Relaxed point defects in NaZr2N3 (P-3m1)

Each is one defect in a periodic cell, named by the atoms that it adds and removes. Nearby atoms may have rearranged, and its site needn't be the most stable one. Unless it was free, the lattice is the bulk crystal's, which may come from another functional.

One interstitial H atom (HN21Na7Zr14), relaxed in r2SCAN with the lattice free:
43
Lattice="0 0 -8.3257 -6.563 -5.6837 8.3257 -1.6408 8.5256 8.3257" pbc="T T T"
N -1.603 -0.944 -2.395
N -1.596 4.734 -2.395
Zr -3.247 -1.901 -1.411
Zr -1.65 0.917 -1.377
N -4.895 -2.846 0.001
N -3.242 0.001 0.004
N -1.593 2.83 0.001
Zr -1.6 -0.951 1.442
Zr -4.882 -0.947 1.435
Zr -3.243 1.892 1.435
Zr -1.603 4.735 1.442
Zr -6.523 -3.791 1.459
N -6.523 -1.896 2.433
N -3.237 -1.895 2.423
N -4.883 0.945 2.413
N -1.602 0.945 2.433
N -3.246 3.79 2.423
N -1.602 6.624 2.423
Na -4.745 -2.761 4.154
Na -6.511 -0.027 4.174
Na -3.226 0.021 4.174
Na -4.911 2.842 4.174
Na -1.741 2.918 4.154
Na -3.242 5.682 4.181
H -6.523 -3.791 4.794
N -6.523 -3.791 5.814
N -4.888 -0.957 5.921
N -6.527 1.901 5.921
N -3.233 1.892 5.921
N -4.886 4.73 5.931
Zr -6.524 -1.84 6.949
Zr -4.883 0.945 6.898
Zr -6.475 3.759 6.949
Zr -3.235 3.785 6.915
Zr -1.603 6.636 6.915
N -6.521 -0.003 8.329
N -4.885 2.838 8.329
N -8.16 2.852 8.326
N -3.242 5.682 8.34
Zr -6.522 1.892 9.76
Zr -4.882 4.737 9.768
N -6.523 3.787 10.759
Na -8.162 2.68 12.48
